Relaxed structures: I41/amd CaCrO4(110) on Pn-3m Cu2O(111)

1 cell of CaCrO4(110) on 1 of Cu2O(111), with [1-11] along [10-1]; the film is strained by +1.8% and −4.2% in the plane and −1.0% along its normal. The learned potential PET-MAD placed the film on the substrate, for up to three pairs of terminations. DFT then relaxed up to 6 Å on each side of the interface, with the rest of the substrate held and the rest of the film rigid, and the same atoms of each slab alone.

The interface (8 Ca, 8 Cr, 36 Cu and 50 O atoms), relaxed in r2SCAN+rVV10:
102
Lattice="5.996 0 0 -2.998 5.1927 0 0 0 56" pbc="T T F"
O 2.999 1.243 7.169
Cu 1.519 0.443 7.823
Cu 4.487 0.474 7.839
Cu 2.973 2.923 7.835
Cu 0.066 2.376 8.052
O 2.997 4.707 8.325
O -0.016 3.453 9.614
Cu 3.002 4.97 10.164
Cu -0.008 5.177 10.193
Cu -1.496 2.603 10.28
Cu 1.473 2.617 10.287
O 2.985 1.713 10.8
O 0 0 11.998
Cu 0 1.731 12.61
Cu 2.998 1.731 12.61
Cu -1.499 4.327 12.61
Cu 1.499 4.327 12.61
O 0 3.462 13.222
O 2.998 1.731 14.446
Cu 1.499 0.865 15.058
Cu 4.497 0.865 15.058
Cu 0 3.462 15.058
Cu 2.998 3.462 15.058
O 0 0 15.67
O 0 3.462 16.894
Cu 0 0 17.506
Cu 2.998 0 17.506
Cu -1.499 2.596 17.506
Cu 1.499 2.596 17.506
O 2.998 1.731 18.118
O 0 0 19.342
Cu 0 1.731 19.954
Cu 2.998 1.731 19.954
Cu -1.499 4.327 19.954
Cu 1.499 4.327 19.954
O 0 3.462 20.566
O 2.998 1.731 21.79
Cu 1.499 0.865 22.402
Cu 4.497 0.865 22.402
Cu 0 3.462 22.402
Cu 2.998 3.462 22.402
O 0 0 22.991
O 0.008 3.462 24.225
Cu 0.002 0.003 24.819
Cu 2.998 0.02 24.818
Cu -1.483 2.584 24.859
Cu 1.506 2.59 24.851
O 3.008 1.742 25.497
O 2.989 5.164 26.647
Cu 1.452 4.252 27.042
Cu -1.467 4.271 27.069
Cu 0.002 1.728 27.227
Cu 3.031 1.351 27.314
O -0.009 3.475 27.797
O 3.021 0.829 29.066
O 0.387 1.429 29.345
Ca 0.282 3.773 30.099
Cr 1.779 1.186 30.155
O 2.12 2.591 30.942
O -1.375 5.061 31.122
O 1.555 5.097 31.621
O -0.902 2.522 31.703
Cr 4.793 1.19 32.597
Ca 3.294 3.786 32.651
O 0.083 0.828 33.541
O 3.453 1.516 33.48
O 1.614 3.547 34.294
O -1.041 3.998 34.318
Ca 1.794 1.178 35.128
Cr 0.294 3.775 35.234
O 0.269 2.486 36.24
O 0.323 5.064 36.241
O 3.265 2.485 36.593
O -2.672 5.064 36.597
Cr 3.291 3.773 37.601
Ca 4.796 1.182 37.707
O -1.388 3.654 38.563
O 1.973 3.894 38.563
O 3.107 1.063 39.32
O 0.474 1.295 39.327
Ca 0.295 3.775 40.181
Cr 1.793 1.179 40.287
O 1.822 2.468 41.294
O -1.23 5.082 41.294
O 1.766 5.081 41.646
O -1.173 2.468 41.651
Cr 4.79 1.177 42.654
Ca 3.297 3.779 42.761
O 0.114 0.944 43.591
O 3.467 1.408 43.586
O 1.598 3.407 44.353
O -1.007 4.137 44.356
Ca 1.795 1.177 45.271
Cr 0.297 3.773 45.269
O -0.011 2.462 46.191
O 0.608 5.088 46.185
O 2.901 2.466 46.99
O -2.299 5.087 47.007
Ca 4.794 1.177 47.712
Cr 3.294 3.772 47.938
O -1.462 3.237 48.837
O 2.043 4.298 48.826

The strained slab of I41/amd CaCrO4(110) alone (8 Ca, 8 Cr and 32 O atoms), relaxed in r2SCAN+rVV10:
48
Lattice="5.996 0 0 -2.998 5.1927 0 0 0 33.6" pbc="T T F"
O 3.049 0.657 6.946
O 0.565 1.713 6.946
Cr 1.808 1.185 7.849
Ca 0.309 3.782 8.038
O 2.199 2.502 8.781
O -1.581 5.061 8.781
O -0.882 2.5 9.557
O 1.502 5.065 9.553
Cr 4.805 1.185 10.477
Ca 3.306 3.781 10.462
O 0.109 0.818 11.393
O 3.502 1.55 11.389
O 1.631 3.553 12.156
O -1.017 4.01 12.159
Ca 1.807 1.184 12.983
Cr 0.308 3.781 13.089
O 0.282 2.492 14.096
O 0.337 5.069 14.096
O 3.279 2.49 14.448
O -2.658 5.07 14.453
Cr 3.304 3.778 15.456
Ca 4.809 1.188 15.563
O -1.374 3.66 16.419
O 1.987 3.899 16.418
O 3.121 1.069 17.175
O 0.488 1.3 17.183
Ca 0.308 3.78 18.037
Cr 1.807 1.185 18.142
O 1.836 2.473 19.149
O -1.217 5.088 19.149
O -1.159 2.474 19.506
O 1.78 5.087 19.502
Cr 4.803 1.182 20.509
Ca 3.31 3.784 20.616
O 0.127 0.949 21.446
O 3.48 1.413 21.441
O 1.612 3.412 22.208
O -0.993 4.143 22.212
Ca 1.809 1.182 23.127
Cr 0.311 3.779 23.124
O 0.003 2.467 24.046
O 0.622 5.093 24.04
O 2.915 2.472 24.845
O -2.285 5.092 24.862
Ca 4.808 1.183 25.567
Cr 3.308 3.778 25.793
O -1.448 3.242 26.692
O 2.057 4.303 26.681
